Relaxed structures: amorphous Al0.6Ho0.4O1.5 on GaN

The learned potential PET-MAD made the insulator by melting and quenching. DFT then relaxed each cell, the stacks only partly.

A periodic stack with two interfaces, and hydrogen caps where the channel is cut (Al29Ga120H18Ho19N120O81), relaxed in r2SCAN:
387
Lattice="9.5674 5.5237 0 -9.5674 5.5237 0 0 0 46.5865" pbc="T T T"
Ga 6.383 5.619 0.039
Ga 4.722 2.827 0.112
Ga 3.171 5.55 0.088
Ga -1.642 8.328 0.082
Ga 1.591 8.316 0.052
N 0.009 1.854 0.546
N 3.169 1.837 0.638
N -8.014 4.636 0.619
N -4.828 4.626 0.599
N -1.607 4.668 0.598
N -0.039 7.389 0.626
N -3.15 1.926 0.651
N 1.56 4.61 0.659
N 7.954 4.648 0.66
N 4.795 4.674 0.663
N -3.239 7.394 0.661
N 3.216 7.391 0.665
Ga 0.003 1.84 2.546
Ga -3.185 1.859 2.592
Ga -7.979 4.614 2.569
Ga -4.797 4.607 2.562
Ga -1.595 4.612 2.575
Ga 1.585 4.597 2.597
Ga 4.789 4.616 2.618
Ga 7.977 4.615 2.6
Ga -6.388 7.355 2.585
Ga -3.196 7.365 2.609
Ga -0.003 7.364 2.592
Ga 3.199 7.372 2.602
N 0 0 3.237
N -4.784 2.762 3.237
N -1.595 2.762 3.237
N 1.595 2.762 3.237
N 4.784 2.762 3.237
N -6.378 5.524 3.237
N -3.189 5.524 3.237
N 0 5.524 3.237
N 3.189 5.524 3.237
N 6.378 5.524 3.237
N -1.595 8.286 3.237
N 1.595 8.286 3.237
Ga 0 0 5.194
Ga -4.784 2.762 5.194
Ga -1.595 2.762 5.194
Ga 1.595 2.762 5.194
Ga 4.784 2.762 5.194
Ga -6.378 5.524 5.194
Ga -3.189 5.524 5.194
Ga 0 5.524 5.194
Ga 3.189 5.524 5.194
Ga 6.378 5.524 5.194
Ga -1.595 8.286 5.194
Ga 1.595 8.286 5.194
N -3.189 1.841 5.835
N 0 1.841 5.835
N 3.189 1.841 5.835
N -7.973 4.603 5.835
N -4.784 4.603 5.835
N -1.595 4.603 5.835
N 1.595 4.603 5.835
N 4.784 4.603 5.835
N 7.973 4.603 5.835
N -3.189 7.365 5.835
N 0 7.365 5.835
N 3.189 7.365 5.835
Ga -3.189 1.841 7.791
Ga 0 1.841 7.791
Ga 3.189 1.841 7.791
Ga -7.973 4.603 7.791
Ga -4.784 4.603 7.791
Ga -1.595 4.603 7.791
Ga 1.595 4.603 7.791
Ga 4.784 4.603 7.791
Ga 7.973 4.603 7.791
Ga -3.189 7.365 7.791
Ga 0 7.365 7.791
Ga 3.189 7.365 7.791
N 0 0 8.432
N -4.784 2.762 8.432
N -1.595 2.762 8.432
N 1.595 2.762 8.432
N 4.784 2.762 8.432
N -6.378 5.524 8.432
N -3.189 5.524 8.432
N 0 5.524 8.432
N 3.189 5.524 8.432
N 6.378 5.524 8.432
N -1.595 8.286 8.432
N 1.595 8.286 8.432
Ga 0 0 10.389
Ga -4.784 2.762 10.389
Ga -1.595 2.762 10.389
Ga 1.595 2.762 10.389
Ga 4.784 2.762 10.389
Ga -6.378 5.524 10.389
Ga -3.189 5.524 10.389
Ga 0 5.524 10.389
Ga 3.189 5.524 10.389
Ga 6.378 5.524 10.389
Ga -1.595 8.286 10.389
Ga 1.595 8.286 10.389
N -3.189 1.841 11.029
N 0 1.841 11.029
N 3.189 1.841 11.029
N -7.973 4.603 11.029
N -4.784 4.603 11.029
N -1.595 4.603 11.029
N 1.595 4.603 11.029
N 4.784 4.603 11.029
N 7.973 4.603 11.029
N -3.189 7.365 11.029
N 0 7.365 11.029
N 3.189 7.365 11.029
H -3.189 1.841 12.049
H 0 1.841 12.049
H 3.189 1.841 12.049
H -7.973 4.603 12.049
H -1.595 4.603 12.049
H 4.784 4.603 12.049
H -3.189 7.365 12.049
H 0 7.365 12.049
H 3.189 7.365 12.049
H -3.189 1.841 16.009
H 0 1.841 16.009
H 3.189 1.841 16.009
H -7.973 4.603 16.009
H -1.595 4.603 16.009
H 4.784 4.603 16.009
H -3.189 7.365 16.009
H 0 7.365 16.009
H 3.189 7.365 16.009
N -3.189 1.841 17.029
N 0 1.841 17.029
N 3.189 1.841 17.029
N -7.973 4.603 17.029
N -4.784 4.603 17.029
N -1.595 4.603 17.029
N 1.595 4.603 17.029
N 4.784 4.603 17.029
N 7.973 4.603 17.029
N -3.189 7.365 17.029
N 0 7.365 17.029
N 3.189 7.365 17.029
Ga 0 0 17.669
Ga -4.784 2.762 17.669
Ga -1.595 2.762 17.669
Ga 1.595 2.762 17.669
Ga 4.784 2.762 17.669
Ga -6.378 5.524 17.669
Ga -3.189 5.524 17.669
Ga 0 5.524 17.669
Ga 3.189 5.524 17.669
Ga 6.378 5.524 17.669
Ga -1.595 8.286 17.669
Ga 1.595 8.286 17.669
N 0 0 19.626
N -4.784 2.762 19.626
N -1.595 2.762 19.626
N 1.595 2.762 19.626
N 4.784 2.762 19.626
N -6.378 5.524 19.626
N -3.189 5.524 19.626
N 0 5.524 19.626
N 3.189 5.524 19.626
N 6.378 5.524 19.626
N -1.595 8.286 19.626
N 1.595 8.286 19.626
Ga -3.189 1.841 20.266
Ga 0 1.841 20.266
Ga 3.189 1.841 20.266
Ga -7.973 4.603 20.266
Ga -4.784 4.603 20.266
Ga -1.595 4.603 20.266
Ga 1.595 4.603 20.266
Ga 4.784 4.603 20.266
Ga 7.973 4.603 20.266
Ga -3.189 7.365 20.266
Ga 0 7.365 20.266
Ga 3.189 7.365 20.266
N -3.189 1.841 22.223
N 0 1.841 22.223
N 3.189 1.841 22.223
N -7.973 4.603 22.223
N -4.784 4.603 22.223
N -1.595 4.603 22.223
N 1.595 4.603 22.223
N 4.784 4.603 22.223
N 7.973 4.603 22.223
N -3.189 7.365 22.223
N 0 7.365 22.223
N 3.189 7.365 22.223
Ga 0 0 22.863
Ga -4.784 2.762 22.863
Ga -1.595 2.762 22.863
Ga 1.595 2.762 22.863
Ga 4.784 2.762 22.863
Ga -6.378 5.524 22.863
Ga -3.189 5.524 22.863
Ga 0 5.524 22.863
Ga 3.189 5.524 22.863
Ga 6.378 5.524 22.863
Ga -1.595 8.286 22.863
Ga 1.595 8.286 22.863
N 0 0 24.82
N -4.784 2.762 24.82
N -1.595 2.762 24.82
N 1.595 2.762 24.82
N 4.784 2.762 24.82
N -6.378 5.524 24.82
N -3.189 5.524 24.82
N 0 5.524 24.82
N 3.189 5.524 24.82
N 6.378 5.524 24.82
N -1.595 8.286 24.82
N 1.595 8.286 24.82
Ga -3.183 1.842 25.439
Ga -4.779 4.601 25.441
Ga 0.002 1.846 25.474
Ga 3.188 1.847 25.493
Ga -1.583 4.6 25.484
Ga 1.586 4.593 25.513
Ga 4.783 4.594 25.475
Ga -3.192 7.372 25.477
Ga 0.005 7.353 25.491
Ga 3.183 7.362 25.482
Ga -1.597 10.12 25.46
Ga 1.607 10.115 25.46
N 0 1.815 27.421
N -4.748 4.567 27.365
N -1.562 4.571 27.437
N 4.797 4.563 27.428
N 0.018 7.313 27.434
N 6.392 7.34 27.366
N -3.188 7.365 27.433
N -1.594 10.098 27.42
N 1.641 10.08 27.401
N 1.592 4.545 27.491
N 3.193 7.332 27.462
N -6.372 7.351 27.456
Ga -6.337 5.492 28.028
Ga -3.156 5.511 27.999
Ga 6.39 5.518 27.994
Ga 4.81 8.252 27.978
Ga 0.029 11.01 27.956
Ga -1.598 2.727 28.079
Ga 3.193 5.473 28.069
Ga -4.781 8.245 28.139
Ga -1.578 8.245 28.072
Ga 1.598 8.251 28.125
Ga 1.588 2.692 28.172
Ga 0.006 5.484 28.186
O -5.957 5.453 29.818
O -3.228 5.524 29.833
O 0.2 10.74 29.774
O -1.746 2.525 29.906
O -4.489 2.86 29.858
O 3.3 5.38 29.921
O 6.095 5.729 29.862
O -1.398 8.238 29.902
O 1.415 2.356 29.999
O 4.755 2.938 30.018
O -0.004 5.367 30.048
O 1.413 8.179 29.982
Al -4.586 4.534 30.396
Al 4.799 4.647 30.504
Al 6.376 7.343 30.61
Al -0.008 9.131 30.559
Al 0.841 0.906 30.875
Ho 1.766 6.331 31.298
Ho -1.808 6.482 31.346
Ho -0.205 3.522 31.437
Ho -5.698 6.885 31.609
O -7.486 5.983 32.033
O -0.281 1.493 32.08
O -4.571 4.866 32.123
O 5.168 4.747 32.197
O -0.283 9.703 32.157
O -1.913 4.471 32.273
O 0.036 7.001 32.383
O 5.981 7.562 32.37
O 3.292 6.562 32.771
O 1.159 4.39 32.937
O -2.308 8.024 32.898
Al -3.36 3.816 32.968
Al 5.858 3.465 33.272
Al 4.978 6.276 33.303
Al -0.497 8.393 33.355
O -5.039 7.839 33.483
Ho -8.994 5.618 33.622
O 1.359 8.742 34.004
O 6.109 4.849 34.416
Al 1.274 3.627 34.514
O 1.58 1.874 34.586
O -3.255 3.818 34.695
Ho 2.266 6.696 34.681
O -0.89 9.36 34.906
O 4.49 6.841 35.039
O -0.934 0.999 35.145
O 2.608 4.416 35.418
Al 7.601 5.149 35.383
Ho -5.913 7.204 35.486
O -0.093 3.502 35.736
O 0.318 7.133 35.712
Al 0.818 8.916 35.68
Al -1.858 3.883 35.851
O -8.469 5.14 36.093
Al 0.522 1.465 36.205
Ho -4.81 3.181 36.32
Ho 4.732 4.823 36.364
O -5.192 5.409 36.631
O -1.949 5.481 36.567
O 2.404 8.406 36.616
O -4.503 8.232 36.667
O 6.789 5.483 36.938
O -2.759 2.825 36.983
Al -0.575 6.466 37.027
O 2.1 1.857 37.12
Al -2.142 1.388 37.704
O -0.377 1.373 37.843
Ho -7.047 4.962 37.76
O 3.391 5.568 37.812
Ho -3.482 6.566 37.853
O -1.472 7.755 37.852
Ho 1.851 3.938 38.018
O 0.531 5.824 38.236
O -5.443 3.263 38.618
Ho 2.484 7.14 38.772
Al -0.832 8.659 39.218
O 0.861 9.273 39.262
O -2.256 1.827 39.463
Al -0.413 1.822 39.585
O -2.587 4.965 39.557
O 2.975 3.25 39.714
O -7.018 5.793 39.746
O -2.166 9.705 39.718
O 0.408 3.328 39.791
O -4.434 7.114 39.8
Ho -3.891 3.382 40.227
Al -6.118 7.203 40.301
Ho -0.595 5.286 40.398
O 1.915 5.558 40.469
O -0.933 7.436 40.53
Al -8.359 4.977 40.565
O 4.615 6.64 40.69
O -0.125 0.601 40.804
Ho 6.732 5.853 41
Ho -2.888 8.085 41.013
Al 1.909 3.656 41.156
Al 3.266 5.939 41.542
O 2.514 1.971 41.842
O -4.615 4.305 42.187
O -7.836 4.568 42.176
O -2.745 2.004 42.33
O 0.577 3.978 42.35
O 3.363 4.361 42.355
O 7.061 4.273 42.517
O -1.819 5.062 42.519
O 2.541 7.033 42.699
O -3.809 7.081 42.662
Al -3.474 5.367 42.954
Ho 1.408 0.88 43.336
Ho 3.229 9.07 43.366
Al -0.625 4.3 43.546
Al -3 2.083 44.009
Al 3.198 3.75 43.988
Al 7.73 4.67 44.059
Al 1.726 6.435 44.124
Al -3.499 7.65 44.249
O -1.554 3.079 44.642
O -6.684 5.377 44.648
O 0.191 5.544 44.645
O -0.275 10.886 44.61
O 1.873 2.737 44.674
O -4.5 2.766 44.709
O 4.649 3.008 44.806
O 2.96 5.332 44.843
O -3.369 5.91 44.764
O 6.656 5.936 44.788
O 1.739 8.017 44.869
O -2.096 8.58 44.855
Ga -4.766 2.785 46.544
Ga -1.556 2.838 46.542
Ga 1.616 2.783 46.517
Ga -6.424 5.534 46.458
Ga 9.531 5.515 46.48
Ga -0.001 5.56 46.549
Ga -3.242 5.547 46.578

A periodic stack with two interfaces, and hydrogen caps where the channel is cut (Al29Ga120H18Ho19N120O81), relaxed in r2SCAN:
387
Lattice="9.5674 5.5237 0 -9.5674 5.5237 0 0 0 46.9919" pbc="T T T"
Ga 1.586 2.715 0.006
Ga 0.033 5.444 0.038
Ga -6.392 5.481 0.001
Ga -3.196 5.542 0.095
Ga -1.55 8.201 0.071
Ga 1.582 8.248 0.097
N -0.054 1.811 0.575
N 1.644 4.564 0.614
N 4.789 4.588 0.586
N -6.39 7.33 0.635
N 3.209 7.326 0.598
N 6.336 7.362 0.617
N -1.606 10.072 0.62
N 1.552 10.114 0.637
N -4.794 4.584 0.655
N -1.582 4.585 0.655
N 0.018 7.273 0.707
N -3.186 7.374 0.664
Ga 4.783 4.605 2.55
Ga -0.011 1.835 2.565
Ga -7.982 4.608 2.589
Ga -4.79 4.595 2.593
Ga -1.589 4.599 2.605
Ga 1.611 4.603 2.576
Ga 7.969 4.601 2.578
Ga -6.377 7.361 2.584
Ga -3.193 7.373 2.608
Ga 0.002 7.351 2.63
Ga 3.203 7.353 2.565
Ga 6.367 7.366 2.572
N 0 0 3.237
N -4.784 2.762 3.237
N -1.595 2.762 3.237
N 1.595 2.762 3.237
N 4.784 2.762 3.237
N -6.378 5.524 3.237
N -3.189 5.524 3.237
N 0 5.524 3.237
N 3.189 5.524 3.237
N 6.378 5.524 3.237
N -1.595 8.286 3.237
N 1.595 8.286 3.237
Ga 0 0 5.194
Ga -4.784 2.762 5.194
Ga -1.595 2.762 5.194
Ga 1.595 2.762 5.194
Ga 4.784 2.762 5.194
Ga -6.378 5.524 5.194
Ga -3.189 5.524 5.194
Ga 0 5.524 5.194
Ga 3.189 5.524 5.194
Ga 6.378 5.524 5.194
Ga -1.595 8.286 5.194
Ga 1.595 8.286 5.194
N -3.189 1.841 5.834
N 0 1.841 5.834
N 3.189 1.841 5.834
N -7.973 4.603 5.834
N -4.784 4.603 5.834
N -1.595 4.603 5.834
N 1.595 4.603 5.834
N 4.784 4.603 5.834
N 7.973 4.603 5.834
N -3.189 7.365 5.834
N 0 7.365 5.834
N 3.189 7.365 5.834
Ga -3.189 1.841 7.791
Ga 0 1.841 7.791
Ga 3.189 1.841 7.791
Ga -7.973 4.603 7.791
Ga -4.784 4.603 7.791
Ga -1.595 4.603 7.791
Ga 1.595 4.603 7.791
Ga 4.784 4.603 7.791
Ga 7.973 4.603 7.791
Ga -3.189 7.365 7.791
Ga 0 7.365 7.791
Ga 3.189 7.365 7.791
N 0 0 8.432
N -4.784 2.762 8.432
N -1.595 2.762 8.432
N 1.595 2.762 8.432
N 4.784 2.762 8.432
N -6.378 5.524 8.432
N -3.189 5.524 8.432
N 0 5.524 8.432
N 3.189 5.524 8.432
N 6.378 5.524 8.432
N -1.595 8.286 8.432
N 1.595 8.286 8.432
Ga 0 0 10.389
Ga -4.784 2.762 10.389
Ga -1.595 2.762 10.389
Ga 1.595 2.762 10.389
Ga 4.784 2.762 10.389
Ga -6.378 5.524 10.389
Ga -3.189 5.524 10.389
Ga 0 5.524 10.389
Ga 3.189 5.524 10.389
Ga 6.378 5.524 10.389
Ga -1.595 8.286 10.389
Ga 1.595 8.286 10.389
N -3.189 1.841 11.029
N 0 1.841 11.029
N 3.189 1.841 11.029
N -7.973 4.603 11.029
N -4.784 4.603 11.029
N -1.595 4.603 11.029
N 1.595 4.603 11.029
N 4.784 4.603 11.029
N 7.973 4.603 11.029
N -3.189 7.365 11.029
N 0 7.365 11.029
N 3.189 7.365 11.029
H -3.189 1.841 12.049
H 0 1.841 12.049
H 3.189 1.841 12.049
H -7.973 4.603 12.049
H -1.595 4.603 12.049
H 4.784 4.603 12.049
H -3.189 7.365 12.049
H 0 7.365 12.049
H 3.189 7.365 12.049
H -3.189 1.841 16.009
H 0 1.841 16.009
H 3.189 1.841 16.009
H -7.973 4.603 16.009
H -1.595 4.603 16.009
H 4.784 4.603 16.009
H -3.189 7.365 16.009
H 0 7.365 16.009
H 3.189 7.365 16.009
N -3.189 1.841 17.029
N 0 1.841 17.029
N 3.189 1.841 17.029
N -7.973 4.603 17.029
N -4.784 4.603 17.029
N -1.595 4.603 17.029
N 1.595 4.603 17.029
N 4.784 4.603 17.029
N 7.973 4.603 17.029
N -3.189 7.365 17.029
N 0 7.365 17.029
N 3.189 7.365 17.029
Ga 0 0 17.669
Ga -4.784 2.762 17.669
Ga -1.595 2.762 17.669
Ga 1.595 2.762 17.669
Ga 4.784 2.762 17.669
Ga -6.378 5.524 17.669
Ga -3.189 5.524 17.669
Ga 0 5.524 17.669
Ga 3.189 5.524 17.669
Ga 6.378 5.524 17.669
Ga -1.595 8.286 17.669
Ga 1.595 8.286 17.669
N 0 0 19.626
N -4.784 2.762 19.626
N -1.595 2.762 19.626
N 1.595 2.762 19.626
N 4.784 2.762 19.626
N -6.378 5.524 19.626
N -3.189 5.524 19.626
N 0 5.524 19.626
N 3.189 5.524 19.626
N 6.378 5.524 19.626
N -1.595 8.286 19.626
N 1.595 8.286 19.626
Ga -3.189 1.841 20.266
Ga 0 1.841 20.266
Ga 3.189 1.841 20.266
Ga -7.973 4.603 20.266
Ga -4.784 4.603 20.266
Ga -1.595 4.603 20.266
Ga 1.595 4.603 20.266
Ga 4.784 4.603 20.266
Ga 7.973 4.603 20.266
Ga -3.189 7.365 20.266
Ga 0 7.365 20.266
Ga 3.189 7.365 20.266
N -3.189 1.841 22.223
N 0 1.841 22.223
N 3.189 1.841 22.223
N -7.973 4.603 22.223
N -4.784 4.603 22.223
N -1.595 4.603 22.223
N 1.595 4.603 22.223
N 4.784 4.603 22.223
N 7.973 4.603 22.223
N -3.189 7.365 22.223
N 0 7.365 22.223
N 3.189 7.365 22.223
Ga 0 0 22.863
Ga -4.784 2.762 22.863
Ga -1.595 2.762 22.863
Ga 1.595 2.762 22.863
Ga 4.784 2.762 22.863
Ga -6.378 5.524 22.863
Ga -3.189 5.524 22.863
Ga 0 5.524 22.863
Ga 3.189 5.524 22.863
Ga 6.378 5.524 22.863
Ga -1.595 8.286 22.863
Ga 1.595 8.286 22.863
N 0 0 24.82
N -4.784 2.762 24.82
N -1.595 2.762 24.82
N 1.595 2.762 24.82
N 4.784 2.762 24.82
N -6.378 5.524 24.82
N -3.189 5.524 24.82
N 0 5.524 24.82
N 3.189 5.524 24.82
N 6.378 5.524 24.82
N -1.595 8.286 24.82
N 1.595 8.286 24.82
Ga -0.011 1.85 25.456
Ga -3.182 1.854 25.466
Ga 3.203 1.851 25.5
Ga -7.971 4.601 25.456
Ga -4.779 4.616 25.477
Ga -1.601 4.607 25.475
Ga 1.601 4.61 25.457
Ga 4.78 4.594 25.472
Ga -3.193 7.37 25.507
Ga 0.001 7.376 25.481
Ga 3.191 7.366 25.476
Ga -1.595 10.123 25.452
N -3.17 1.896 27.425
N -0.023 1.881 27.389
N -7.967 4.611 27.4
N -1.591 4.642 27.419
N 1.62 4.641 27.406
N 4.782 4.607 27.417
N 7.97 4.62 27.382
N -4.779 4.658 27.422
N 3.207 7.379 27.443
N 3.218 1.891 27.499
N -3.185 7.4 27.463
N 0.022 7.407 27.461
Ga -0.006 0.027 27.978
Ga -4.757 2.807 28.043
Ga 1.579 2.794 28.009
Ga 0.005 5.556 28.004
Ga 6.384 5.561 27.972
Ga -1.597 2.811 28.119
Ga 3.22 5.533 28.063
Ga -6.386 5.559 28.05
Ga -3.176 5.562 28.136
Ga -1.591 8.325 28.112
Ga 1.617 8.318 28.085
Ga 4.836 2.802 28.226
O -0.06 0.039 29.795
O 1.276 2.804 29.833
O 6.266 5.55 29.795
O -4.823 3.079 29.867
O -6.661 5.413 29.902
O 0.212 5.427 29.866
O -1.563 8.426 29.939
O -1.577 3.112 29.981
O 3.352 5.468 29.991
O -3.127 5.626 29.957
O 1.921 8.244 30.001
O 5.019 3.061 30.09
Al -6.304 3.789 30.506
Al -0.043 3.781 30.519
Al 4.887 4.768 30.606
Ho 7.939 4.807 30.986
Ho 1.368 1.028 31.064
Ho 1.699 6.358 31.056
Ho -3.377 3.856 31.382
Ho -2.751 7.215 31.36
O 0.39 3.784 32.186
O -5.809 3.957 32.153
O 5.4 5.133 32.244
O 9.409 5.609 32.639
O -1.35 5.954 32.611
O -1.798 8.851 32.714
O -3.006 2.341 32.777
O -3.984 5.839 32.798
O -6.982 6.587 32.81
Al -5.68 5.449 33.075
O 1.52 6.098 33.233
Al -0.004 5.052 33.317
Al 5.811 6.449 33.321
Al -1.018 9.994 33.757
O 4.348 6.937 34.238
Ho 1.229 0.815 34.505
O 7.163 5.418 34.515
Ho -2.452 6.268 34.595
Al 2.682 6.351 34.557
O -6.17 5.139 34.799
O -0.588 4.855 34.961
O 0.264 9.87 34.986
O 3.159 4.776 35.185
O -4.185 7.673 35.18
O -0.575 2.082 35.26
Ho -5.218 3.223 35.606
Ho 5.405 4.221 35.636
O 2.096 7.703 35.602
O 2.615 1.92 35.837
O -3.843 5.064 35.812
Al -5.344 6.46 35.84
O -1.163 7.707 35.85
Al 7.833 6.461 35.954
Al 0.506 8.427 36.026
Al -0.47 3.619 36.236
Al 2.572 3.636 36.349
O 6.135 6.636 36.445
O 1.055 3.594 37.129
O -0.748 0.482 37.316
O 3.956 3.741 37.44
O -1.699 3.807 37.496
O 6.6 3.81 37.53
Al -1.641 8.117 37.536
O -5.49 6.247 37.585
O -4.78 3.085 37.71
O 0.131 8.647 37.818
Al 5.714 7.161 38.041
Ho -3.728 5.08 38.055
Ho 2.226 1.53 38.402
O -2.12 6.719 38.492
Al 5.174 4.162 38.611
Al -1.004 0.821 38.979
O 4.967 5.881 39.051
O -2.499 1.784 39.204
Al -1.421 3.475 39.216
O -7.676 5.143 39.323
O -0.041 2.226 39.527
Al 0.623 9.332 39.453
O -2.908 4.19 39.926
O -0.789 10.397 39.875
O 5.496 3.306 40.097
O -0.435 4.839 40.092
Al -1.468 6.319 40.124
O 2.794 2.542 40.266
O -5.154 5.82 40.381
O -0.593 7.873 40.489
Al -6.618 4.638 40.811
O 1.722 8.713 40.768
Al -5.13 7.575 40.851
Ho 5.276 6.982 41.021
Ho 0.942 3.458 41.093
Ho -2.215 9.422 41.139
Al -3.863 4.837 41.259
O -2.812 6.489 41.277
O -5.21 3.471 41.357
Al 0.575 7.871 41.908
O 6.964 6.041 42.023
O -6.875 5.453 42.439
O 4.24 5.691 42.378
O -4.856 7.827 42.585
O -0.172 2.771 42.904
O -3.324 4.549 42.926
O -0.585 6.772 42.922
O 1.878 4.291 42.953
O 1.855 7.121 43.047
O 0.366 9.257 43.021
Al 2.809 5.72 43.347
O -2.346 9.106 43.281
Ho -2.744 6.804 43.47
Ho -1.535 1.246 43.783
Ho 2.752 9.241 43.786
Ho 5.243 4.394 43.907
Ho -6.507 7.114 43.899
Al 0.623 3.802 44.129
Al -0.855 9.372 44.239
Al 0.38 6.983 44.405
Al -3.364 3.953 44.547
O -4.835 3.091 45.028
O 3.411 5.427 44.988
O -1.965 2.954 45.106
O 0.271 5.312 45.109
O 9.192 5.349 45.058
O 6.49 5.648 45.106
O -4.827 8.149 45.132
O 1.47 2.65 45.15
O -6.535 5.409 45.168
O -1.153 7.907 45.223
O -3.138 5.533 45.27
O 1.478 8.112 45.283
Ga 3.217 5.497 46.843
Ga 6.387 5.524 46.939
Ga 4.749 8.286 46.895
Ga -0.04 11.004 46.921
Ga -1.661 2.766 46.979
Ga -4.792 8.251 46.964
